Relaxed point defects in Sb2AsS2 (C2/m)

Each is one defect in a periodic cell, named by the atoms that it adds and removes. Nearby atoms may have rearranged, and its site needn't be the most stable one. Unless it was free, the lattice is the bulk crystal's, which may come from another functional.

One interstitial Ag atom (AgAs10S20Sb20, charge +1), loosely relaxed in r2SCAN+rVV10:
51
Lattice="10.8852 0 -0.1349 5.4426 -9.8759 -0.0675 -5.3481 0 -11.3475" pbc="T T T"
Sb 1.548 -1.979 -10.917
S 9.515 -7.895 -10.693
S 3.951 -1.993 -10.662
S 4.075 -5.916 -10.639
S -1.409 -3.942 -10.52
S -1.416 -0.02 -10.518
Sb 7.051 -3.949 -10.398
Sb 1.598 -9.866 -10.328
Sb 7.116 -7.8 -10.264
Sb 1.667 -6.008 -10.221
S 7.332 -5.895 -8.499
S 7.15 -1.963 -8.523
S 1.877 -7.908 -8.442
S 7.388 -9.516 -8.324
S 1.943 -4.283 -8.272
Ag 1.297 -1.959 -8.144
Sb 9.786 -9.803 -7.682
Sb 4.285 -7.904 -7.67
Sb 9.746 -5.927 -7.731
Sb 4.339 -4.022 -7.612
Sb -1.403 -1.971 -7.602
As 3.96 -9.874 -5.864
As 9.414 -3.947 -5.931
As 9.474 -7.849 -5.85
As 4.027 -5.984 -5.785
As 4.036 -1.973 -5.833
As 12.44 -9.849 -5.684
As 7.049 -7.874 -5.618
As 7.009 -3.975 -5.62
As 1.598 -5.945 -5.547
As 1.623 -1.972 -5.473
Sb 12.178 -7.891 -3.852
Sb 6.77 -9.828 -3.786
Sb 6.744 -5.927 -3.788
Sb 6.735 -1.981 -3.834
Sb 1.322 -3.986 -3.719
S 9.178 -1.977 -3.158
S 9.159 -5.926 -3.079
S 3.714 -7.915 -3.019
S 3.716 -3.949 -3.03
S 3.718 -0.014 -3.015
Sb 9.462 -3.952 -1.334
Sb 9.467 -0.006 -1.348
S 12.45 -9.846 -1.175
Sb 9.433 -7.899 -1.194
Sb 3.92 -1.974 -1.218
Sb 3.982 -5.917 -1.133
S 6.998 -3.983 -1.114
S 7 -7.91 -0.953
S 12.437 -5.899 -1.016
S 1.505 -1.973 -0.884

One interstitial Ag atom (AgAs10S20Sb20, charge +3), loosely relaxed in r2SCAN+rVV10:
51
Lattice="10.8852 0 -0.1349 5.4426 -9.8759 -0.0675 -5.3481 0 -11.3475" pbc="T T T"
S 9.46 -7.902 -10.659
Sb 1.657 -5.954 -10.698
S 4.068 -5.942 -10.69
S 4.059 -1.95 -10.652
S -1.384 -0.02 -10.575
S -1.417 -3.98 -10.531
Sb 7.03 -3.946 -10.457
Sb 7.025 -7.934 -10.448
Sb 1.642 -1.916 -10.299
Sb -3.801 -0.091 -10.223
S 7.057 -5.934 -8.585
S 7.263 -1.988 -8.553
S 1.937 -8.059 -8.496
S 2.042 -3.74 -8.512
S 1.812 0.001 -8.487
Ag 1.005 -5.845 -7.83
Sb 4.18 -0.018 -7.681
Sb 4.262 -7.958 -7.605
Sb 9.29 -5.978 -7.636
Sb -1.257 -2.005 -7.605
Sb 4.334 -3.921 -7.542
As 9.302 -7.951 -5.892
As 9.293 -3.955 -5.922
As 3.959 -5.951 -5.805
As 3.941 -1.927 -5.801
As -1.503 -0.057 -5.757
As 12.415 -9.859 -5.712
As 6.914 -7.922 -5.588
As 6.914 -3.915 -5.587
As 1.537 -1.979 -5.55
As 1.582 -5.903 -5.353
Sb 12.224 -7.96 -3.801
Sb 6.764 -5.908 -3.788
Sb 6.754 -1.911 -3.796
Sb 1.294 -0.015 -3.727
Sb 1.36 -3.855 -3.639
S 9.187 -5.918 -3.167
S 9.149 -1.968 -3.117
S 3.728 -7.901 -3.046
S 3.748 -3.949 -3.025
S 3.697 -0.003 -3.044
Sb 14.886 -9.871 -1.302
Sb 9.454 -7.909 -1.339
Sb 9.443 -3.944 -1.328
Sb 3.947 -5.926 -1.185
Sb 4.003 -1.973 -1.161
S 12.442 -9.864 -1.076
S 7 -7.871 -1.079
S 12.407 -5.919 -1.068
S 6.993 -3.982 -1.073
S 1.562 -1.982 -0.932

One interstitial Ag atom (AgAs10S20Sb20, charge -1), loosely relaxed in r2SCAN+rVV10:
51
Lattice="10.8852 0 -0.1349 5.4426 -9.8759 -0.0675 -5.3481 0 -11.3475" pbc="T T T"
Sb 0.96 -1.916 -11.254
S 4.053 -1.974 -10.681
S -1.48 -0.127 -10.654
S 9.526 -7.948 -10.636
S -1.441 -3.85 -10.628
S 4.078 -5.878 -10.524
Sb 7.02 -3.888 -10.426
Sb -3.916 -0.072 -10.346
Sb 7.149 -7.832 -10.172
Sb 1.698 -5.952 -10.062
Ag 2.19 -1.968 -8.894
S 7.393 -5.892 -8.502
S 7.243 -1.97 -8.522
S 1.909 -7.914 -8.415
S 7.382 -9.562 -8.193
S 1.918 -4.235 -8.112
Sb -1.231 -1.961 -7.751
Sb 4.307 -7.89 -7.684
Sb 9.808 -5.948 -7.702
Sb 9.792 -9.804 -7.582
Sb 4.367 -4.019 -7.513
As 9.478 -3.903 -5.994
As -1.428 -0.026 -5.86
As 9.489 -7.816 -5.786
As 4.055 -6.017 -5.742
As 4.031 -1.973 -5.74
As 7.055 -7.849 -5.629
As 1.611 -5.977 -5.576
As 7.073 -3.947 -5.616
As 7.058 -0.007 -5.597
As 1.606 -1.977 -5.545
Sb 12.205 -7.897 -3.869
Sb 6.748 -9.83 -3.829
Sb 6.776 -5.91 -3.793
Sb 1.316 -3.993 -3.76
Sb 6.831 -1.989 -3.775
S 9.172 -9.757 -3.173
S 9.16 -5.932 -3.07
S 3.724 -4.105 -3.132
S 9.248 -1.992 -3.108
S 3.722 -7.921 -3.01
S 12.45 -9.849 -1.29
Sb 9.381 -7.863 -1.317
Sb 3.963 -5.998 -1.253
Sb 3.78 -1.988 -1.295
Sb 9.501 -0.133 -1.164
S 6.989 -3.939 -1.144
Sb 9.469 -3.829 -1.117
S 12.436 -5.939 -0.984
S 6.97 -7.884 -0.937
S 1.19 -1.954 -0.848

One interstitial Ag atom (AgAs10S20Sb20, charge +2, atomic moments summing to 0.6 μB), loosely relaxed in r2SCAN+rVV10:
51
Lattice="10.8852 0 -0.1349 5.4426 -9.8759 -0.0675 -5.3481 0 -11.3475" pbc="T T T"
Sb 1.608 -1.984 -10.877
S 9.537 -7.893 -10.713
S 4.091 -5.924 -10.654
S 4.009 -1.99 -10.667
S -1.39 -3.944 -10.547
S -1.387 -0.018 -10.548
Sb 1.624 -9.867 -10.375
Sb 7.069 -3.957 -10.437
Sb 7.132 -7.81 -10.299
Sb 1.68 -6.001 -10.261
S 7.145 -1.971 -8.568
S 1.871 -7.91 -8.479
S 7.327 -5.899 -8.531
S 7.422 -9.543 -8.398
S 1.952 -4.251 -8.347
Ag 1.202 -1.949 -8.091
Sb 9.795 -9.819 -7.677
Sb 4.26 -7.913 -7.69
Sb 9.726 -5.933 -7.749
Sb 4.33 -4.023 -7.635
Sb -1.445 -1.993 -7.578
As 9.473 -7.852 -5.867
As 9.39 -3.964 -5.93
As 4.023 -1.987 -5.852
As 4.018 -5.984 -5.814
As -1.502 0 -5.812
As 12.435 -9.843 -5.679
As 7.059 -7.88 -5.623
As 1.6 -5.932 -5.561
As 6.997 -3.974 -5.612
As 1.627 -1.963 -5.458
Sb 12.217 -7.869 -3.858
Sb 6.821 -9.812 -3.769
Sb 6.771 -5.932 -3.793
Sb 6.779 -1.968 -3.825
Sb 1.362 -3.987 -3.71
S 9.209 -1.973 -3.172
S 9.185 -5.913 -3.11
S 3.754 -3.949 -3.059
S 3.743 -7.913 -3.04
S 3.766 -0.009 -3.039
Sb 9.486 -3.957 -1.348
Sb 9.489 0.001 -1.342
S 12.472 -9.867 -1.173
Sb 9.465 -7.902 -1.217
Sb 4.017 -5.921 -1.16
Sb 3.957 -1.979 -1.225
S 12.468 -5.9 -1.062
S 7.021 -3.963 -1.124
S 7.028 -7.912 -0.996
S 1.538 -1.972 -0.925
